Relaxed structures: Cmc21 Bi2SiO5(100) on P4bm Ba2TiSi2O8(100)

3 cells of Bi2SiO5(100) on 2 of Ba2TiSi2O8(100), with [001] along [001]; the film is strained by +4.1% and −2.9% in the plane and −1.0% along its normal. The learned potential PET-MAD placed the film on the substrate, for up to three pairs of terminations. DFT then relaxed up to 6 Å on each side of the interface, with the rest of the substrate held and the rest of the film rigid, and the same atoms of each slab alone.

The interface (20 Ba, 36 Bi, 170 O, 38 Si and 10 Ti atoms), relaxed in r2SCAN+rVV10:
274
Lattice="5.1564 0 0 0 17.0687 0 0 0 60.48" pbc="T T F"
O 2.986 4.751 7.555
O 2.986 13.286 7.555
Ba 5.014 3.492 8.294
Ba 5.014 12.027 8.294
Si 2.449 5.61 8.781
Si 2.449 14.144 8.781
O 0.863 5.601 8.979
O 0.863 14.136 8.979
O 3.02 7.144 9.062
O 3.02 15.678 9.062
Ti 2.59 0.077 10.137
O 3.157 1.969 10.134
O 3.089 4.696 10.124
Ti 2.59 8.612 10.137
O 3.157 10.504 10.134
O 3.089 13.23 10.124
O 0.936 0.11 10.419
O 0.936 8.645 10.419
O 0.938 3.299 10.899
Si 2.534 3.327 10.898
O 0.938 11.833 10.899
Si 2.534 11.861 10.898
Ba 0.015 5.88 11.386
Ba 0.015 14.414 11.386
O 3.285 7.959 11.752
O 3.285 16.494 11.752
O 3.176 3.444 12.4
O 3.176 11.978 12.4
Ba 0.011 1.587 12.702
Ba 0.011 10.121 12.702
Si 2.621 7.442 13.16
O 1.043 7.458 13.213
O 1.043 15.992 13.213
Si 2.621 15.976 13.16
O 3.326 6.033 13.545
O 3.326 14.568 13.545
O 3.251 0 14.205
O 1.063 4.267 14.205
Ti 2.764 4.267 14.205
O 3.251 8.534 14.205
O 1.063 12.802 14.205
Ti 2.764 12.802 14.205
O 3.326 2.501 14.864
O 3.326 11.036 14.864
O 1.052 1.073 15.278
Si 2.644 1.093 15.298
O 1.052 9.608 15.278
Si 2.644 9.627 15.298
Ba 5.144 7.056 15.683
Ba 5.144 15.591 15.683
O 3.326 4.926 15.971
O 3.326 13.461 15.971
O 3.326 0.659 16.706
O 3.326 9.194 16.706
Ba 5.144 2.789 16.994
Ba 5.144 11.323 16.994
O 1.052 5.341 17.398
Si 2.644 5.36 17.379
O 1.052 13.875 17.398
Si 2.644 13.895 17.379
O 3.326 6.768 17.813
O 3.326 15.303 17.813
O 1.063 0 18.472
Ti 2.764 0 18.472
O 3.251 4.267 18.472
O 1.063 8.534 18.472
Ti 2.764 8.534 18.472
O 3.251 12.802 18.472
O 3.326 1.766 19.131
O 3.326 10.3 19.131
O 1.052 3.194 19.545
O 1.052 11.728 19.545
Si 2.644 3.174 19.565
Si 2.644 11.709 19.565
Ba 5.144 5.745 19.95
Ba 5.144 14.28 19.95
O 3.326 7.875 20.238
O 3.326 16.41 20.238
O 3.326 3.608 20.973
O 3.326 12.142 20.973
Ba 5.144 1.478 21.261
Ba 5.144 10.012 21.261
Si 2.644 7.441 21.646
Si 2.644 15.976 21.646
O 1.052 7.461 21.666
O 1.052 15.995 21.666
O 3.326 6.033 22.08
O 3.326 14.568 22.08
O 3.251 0 22.739
O 1.063 4.267 22.739
Ti 2.764 4.267 22.739
O 3.251 8.534 22.739
O 1.063 12.802 22.739
Ti 2.764 12.802 22.739
O 3.326 2.501 23.398
O 3.326 11.036 23.398
O 1.02 9.626 23.71
O 1.033 1.076 23.807
Si 2.617 1.105 23.8
Si 2.599 9.632 23.755
Ba 0.044 6.84 24.168
Ba 0.016 15.489 24.189
O 3.181 5.104 24.487
O 3.222 13.593 24.539
O 3.264 0.56 25.227
O 3.231 9.112 25.168
Ba 5.148 11.117 25.595
Ba 0.033 2.556 25.914
O 1.004 5.104 26.031
Si 2.616 5.128 26.027
O 0.945 13.72 25.975
Si 2.536 13.71 26.008
O 0.851 8.331 26.516
O 0.922 16.926 26.629
O 3.143 6.602 26.694
Ti 2.53 8.393 26.727
O 3.107 12.38 26.844
O 3.127 15.069 26.785
Ti 2.594 16.941 26.829
O 3.319 3.991 26.902
O 3.032 9.843 27.772
O 3.044 1.286 27.974
O 0.927 11.508 28.046
Si 2.499 11.357 28.067
Ba 5.03 5.557 28.366
Ba 5.052 13.816 28.57
O 1.098 3.107 28.789
Si 2.546 2.371 29.1
O 3.311 11.915 29.335
O 3.617 3.473 29.667
O 1.992 1.485 30.41
O 3.968 7.071 30.544
O 4.507 0.875 30.616
O 1.356 6.498 30.606
Bi 0.206 2.721 30.821
O 1.262 13.391 30.773
O 3.899 13.961 31.001
Bi 2.836 12.21 31.374
Bi 0.342 7.961 31.665
Bi 2.913 5.877 31.839
Bi 3.1 0.52 32.077
Bi 0.229 13.995 32.465
O 2.825 2.502 32.901
O 0.048 11.873 32.925
O 2.509 7.807 32.984
O 5.105 6.346 33.095
O 5.103 0.524 33.219
O 2.625 13.721 33.369
O 4.06 9.733 34.023
O 1.458 9.966 34.125
O 1.527 4.467 34.159
Si 2.677 8.866 34.232
Si 0.086 10.882 34.214
Si 2.741 3.332 34.283
O 4.083 4.288 34.366
Si 0.165 5.36 34.377
O 1.519 15.863 34.538
Si 0.126 16.746 34.55
Si 2.706 14.709 34.605
O 4.085 15.6 34.621
O 5.133 11.637 35.64
O 2.574 2.509 35.656
O 2.654 8.188 35.698
O 0.172 6.112 35.799
O 0.068 0.476 35.942
O 2.607 13.956 36.022
Bi 2.884 0.249 36.857
Bi 0.306 2.715 36.855
Bi 2.884 5.939 36.857
Bi 0.306 8.404 36.855
Bi 2.884 11.628 36.857
Bi 0.306 14.094 36.855
O 1.501 4.27 38.109
O 4.079 4.383 38.11
O 1.501 9.96 38.109
O 4.079 10.073 38.11
O 1.501 15.649 38.109
O 4.079 15.762 38.11
O 1.501 1.427 38.157
O 4.079 1.541 38.157
O 1.501 7.117 38.157
O 4.079 7.231 38.157
O 1.501 12.806 38.157
O 4.079 12.92 38.157
Bi 2.884 3.091 39.409
Bi 0.307 5.561 39.411
Bi 2.884 8.781 39.409
Bi 0.307 11.251 39.411
Bi 2.884 14.471 39.409
Bi 0.307 16.94 39.411
O 5.148 3.322 40.5
O 2.571 5.335 40.496
O 5.148 9.011 40.5
O 2.571 11.025 40.496
O 5.148 14.701 40.5
O 2.571 16.715 40.496
Si 2.68 0.462 41.879
O 4.08 1.334 41.881
O 1.502 1.632 41.883
Si 0.102 2.503 41.881
Si 2.68 6.151 41.879
O 4.08 7.023 41.881
O 1.502 7.322 41.883
Si 0.102 8.193 41.881
Si 2.68 11.841 41.879
O 4.08 12.713 41.881
O 1.502 13.011 41.883
Si 0.102 13.883 41.881
O 5.148 3.323 43.261
O 2.571 5.329 43.258
O 5.148 9.013 43.261
O 2.571 11.019 43.258
O 5.148 14.702 43.261
O 2.571 16.709 43.258
Bi 0.306 5.56 44.348
Bi 0.306 11.249 44.348
Bi 0.306 16.939 44.348
Bi 2.884 3.094 44.35
Bi 2.884 8.783 44.35
Bi 2.884 14.473 44.35
O 1.501 1.425 45.602
O 4.079 1.539 45.603
O 1.501 4.272 45.65
O 4.079 4.386 45.65
O 1.501 7.115 45.602
O 4.079 7.228 45.603
O 1.501 9.961 45.65
O 4.079 10.075 45.65
O 1.501 12.804 45.602
O 4.079 12.918 45.603
O 1.501 15.651 45.65
O 4.079 15.765 45.65
Bi 2.884 0.247 46.902
Bi 0.307 2.716 46.904
Bi 2.884 5.936 46.902
Bi 0.307 8.406 46.904
Bi 2.884 11.626 46.902
Bi 0.307 14.095 46.904
O 0.049 0.263 47.908
O 2.625 2.714 47.908
O 0.049 5.952 47.908
O 2.625 8.404 47.908
O 0.049 11.642 47.908
O 2.625 14.093 47.908
Si 2.7 3.323 49.401
Si 0.123 5.343 49.4
Si 2.7 9.013 49.401
Si 0.123 11.033 49.4
Si 2.7 14.702 49.401
Si 0.123 16.722 49.4
O 4.128 4.148 49.605
O 1.549 4.519 49.608
O 4.128 9.837 49.605
O 1.549 10.209 49.608
O 4.128 15.527 49.605
O 1.549 15.898 49.608
O 5.053 0.798 50.518
O 2.479 2.185 50.524
O 5.053 6.488 50.518
O 2.479 7.874 50.524
O 5.053 12.177 50.518
O 2.479 13.564 50.524
Bi 2.995 0.469 51.939
Bi 0.414 2.507 51.939
Bi 2.995 6.159 51.939
Bi 0.414 8.196 51.939
Bi 2.995 11.848 51.939
Bi 0.414 13.886 51.939
O 1.265 0.958 52.947
O 1.265 6.647 52.947
O 1.265 12.337 52.947
O 3.844 2.016 52.951
O 3.844 7.706 52.951
O 3.844 13.396 52.951

The strained slab of Cmc21 Bi2SiO5(100) alone (36 Bi, 90 O and 18 Si atoms), relaxed in r2SCAN+rVV10:
144
Lattice="5.1564 0 0 0 17.0687 0 0 0 35.84" pbc="T T F"
O 1.871 0.836 6.842
O 4.449 2.28 6.839
O 1.291 6.84 6.932
O 3.869 8.08 6.919
O 1.29 12.109 6.92
O 3.87 13.346 6.933
Bi 5.02 0.314 7.081
Bi 2.442 2.803 7.077
Bi 3.115 6.436 7.86
Bi 0.528 8.488 7.851
Bi 3.105 11.7 7.852
Bi 0.536 13.752 7.862
O 5.136 0.441 9.136
O 2.558 2.681 9.132
O 2.455 8.001 9.301
O 5.034 12.185 9.301
O 5.01 6.883 9.356
O 2.433 13.307 9.355
O 1.59 4.943 10.129
O 4.166 15.248 10.132
Si 2.7 3.72 10.349
O 4.141 4.527 10.255
O 4.174 9.902 10.256
O 1.596 10.283 10.257
O 1.561 15.66 10.257
Si 0.15 5.688 10.412
Si 2.727 14.5 10.413
Si 0.121 16.469 10.352
Si 2.746 9.087 10.459
Si 0.168 11.098 10.458
O 5.135 0.135 11.784
O 2.555 2.986 11.781
O 0.124 6.203 11.942
O 2.685 8.435 11.924
O 0.106 11.75 11.924
O 2.7 13.981 11.942
Bi 2.903 0.323 12.903
Bi 0.325 2.789 12.9
Bi 2.903 6.013 12.903
Bi 0.325 8.479 12.9
Bi 2.903 11.702 12.903
Bi 0.325 14.168 12.9
O 1.52 1.501 14.203
O 4.098 1.615 14.203
O 1.52 4.344 14.155
O 4.098 4.457 14.155
O 1.52 7.191 14.203
O 4.098 7.305 14.203
O 1.52 10.034 14.155
O 4.098 10.147 14.155
O 1.52 12.88 14.203
O 4.098 12.994 14.203
O 1.52 15.723 14.155
O 4.098 15.837 14.155
Bi 2.903 3.166 15.455
Bi 0.326 5.635 15.457
Bi 2.903 8.855 15.455
Bi 0.326 11.325 15.457
Bi 2.903 14.545 15.455
Bi 0.326 17.014 15.457
O 0.011 3.396 16.546
O 2.59 5.41 16.542
O 0.011 9.085 16.546
O 2.59 11.099 16.542
O 0.011 14.775 16.546
O 2.59 16.789 16.542
Si 2.699 0.536 17.924
O 4.099 1.408 17.926
O 1.521 1.706 17.928
Si 0.121 2.577 17.927
Si 2.699 6.225 17.924
O 4.099 7.097 17.926
O 1.521 7.396 17.928
Si 0.121 8.267 17.927
Si 2.699 11.915 17.924
O 4.099 12.787 17.926
O 1.521 13.085 17.928
Si 0.121 13.957 17.927
O 0.011 3.397 19.307
O 2.59 5.403 19.303
O 0.011 9.087 19.307
O 2.59 11.093 19.303
O 0.011 14.777 19.307
O 2.59 16.783 19.303
Bi 2.903 3.168 20.396
Bi 0.325 5.634 20.393
Bi 2.903 8.857 20.396
Bi 0.325 11.323 20.393
Bi 2.903 14.547 20.396
Bi 0.325 17.013 20.393
O 1.52 1.499 21.648
O 4.098 1.613 21.648
O 1.52 7.189 21.648
O 4.098 7.302 21.648
O 1.52 12.879 21.648
O 4.098 12.992 21.648
O 1.52 4.346 21.696
O 4.098 4.46 21.696
O 1.52 10.036 21.696
O 4.098 10.149 21.696
O 1.52 15.725 21.696
O 4.098 15.839 21.696
Bi 2.903 0.321 22.948
Bi 0.326 2.79 22.95
Bi 2.903 6.01 22.948
Bi 0.326 8.48 22.95
Bi 2.903 11.7 22.948
Bi 0.326 14.169 22.95
O 0.068 0.337 23.954
O 2.644 2.788 23.954
O 0.068 6.027 23.954
O 2.644 8.478 23.954
O 0.068 11.716 23.954
O 2.644 14.167 23.954
Si 2.719 3.397 25.446
Si 0.141 5.417 25.445
Si 2.719 9.087 25.446
Si 0.141 11.107 25.445
Si 2.719 14.776 25.446
Si 0.141 16.796 25.445
O 4.147 4.222 25.65
O 1.568 4.593 25.653
O 4.147 9.912 25.65
O 1.568 10.283 25.653
O 4.147 15.601 25.65
O 1.568 15.972 25.653
O 5.072 0.872 26.563
O 2.498 2.259 26.569
O 5.072 6.562 26.563
O 2.498 7.949 26.569
O 5.072 12.251 26.563
O 2.498 13.638 26.569
Bi 3.014 0.543 27.985
Bi 0.433 2.581 27.985
Bi 3.014 6.233 27.985
Bi 0.433 8.271 27.985
Bi 3.014 11.923 27.985
Bi 0.433 13.96 27.985
O 1.284 1.032 28.993
O 3.862 2.09 28.997
O 1.284 6.721 28.993
O 3.862 7.78 28.997
O 1.284 12.411 28.993
O 3.862 13.47 28.997
